Tetragonal LiZn2AlSe4 from first principles

This crystal was derived from LiZn2GaSe4 (I-42m; itself a constructed crystal) by replacing Ga by Al.

Method
We optimised the atoms and lattice with plane-wave HSE06 in our DFT code, keeping the symmetry. We then ran SCAN (GPAW) on the result. For comparison we relaxed it with r2SCAN (our DFT code) and the machine-learned potential MACE-MPA-0.

Computing times, on virtual CPUs of a shared AMD EPYC server
Method | k-points | One run
HSE06 (our DFT code) | 6×6×6 | 81 s on 6 CPUs
r2SCAN (our DFT code) | 6×6×6 | 69 s on 1 CPU
SCAN (GPAW) | 6×6×6 | not given
HISS (our DFT code) | 3×3×3 | 68 s on 1 CPU
MACE-MPA-0 | n/a | under 1 s on 1 CPU
One run is the wall time to compute the 8-atom cell from scratch, at fixed geometry with those k-points, plus any analysis of its bands, orbitals and charges, which differs between methods. Semilocal runs correct the energies, forces and stresses of HISS (our DFT code) for a coarse k-mesh, and a single run's time leaves them out.

Structure
data_LiZn2AlSe4
_symmetry_space_group_name_H-M 'I-42m'
_symmetry_Int_Tables_number 121
_cell_length_a 5.758
_cell_length_b 5.758
_cell_length_c 11.131
_cell_angle_alpha 90
_cell_angle_beta 90
_cell_angle_gamma 90
loop_
_atom_site_label
_atom_site_fract_x
_atom_site_fract_y
_atom_site_fract_z
Li1 0 0 0
Zn1 0 0.5 0.25
Al1 0 0 0.5
Se1 0.2591 0.2591 0.1235

Li has 4 Se at 2.52 Å; Al has 4 Se at 2.40 Å; Zn has 4 Se at 2.48 Å.

Properties
Property | Method and value
Band gap (eV) | HSE06 gives 3.05, r2SCAN gives 2.60, SCAN gives 2.49
Formation energy (eV/atom) | HSE06 gives −1.052, r2SCAN gives −1.051, MACE-MPA-0 gives −0.911
Volume per atom (Å³) | HSE06 gives 23.06, r2SCAN gives 22.82, MACE-MPA-0 gives 23.54
Bulk modulus (GPa) | MACE-MPA-0 gives 48
Harmonic-mean electron mass (m_e) | r2SCAN gives 0.187
Harmonic-mean hole mass (m_e) | r2SCAN gives 0.52
Shear modulus (GPa) | MACE-MPA-0 gives 23
Debye temperature from elasticity (K) | MACE-MPA-0 gives 272

In HSE06 the gap is direct. vdW-DF2 typically makes a semiconductor's gap 1.0 eV too narrow. VdW-DF2 in the program VASP disagrees on the band gap, giving 1.50 eV.

Stability
At 0 K, HSE06 finds no imaginary vibration at the zone centre.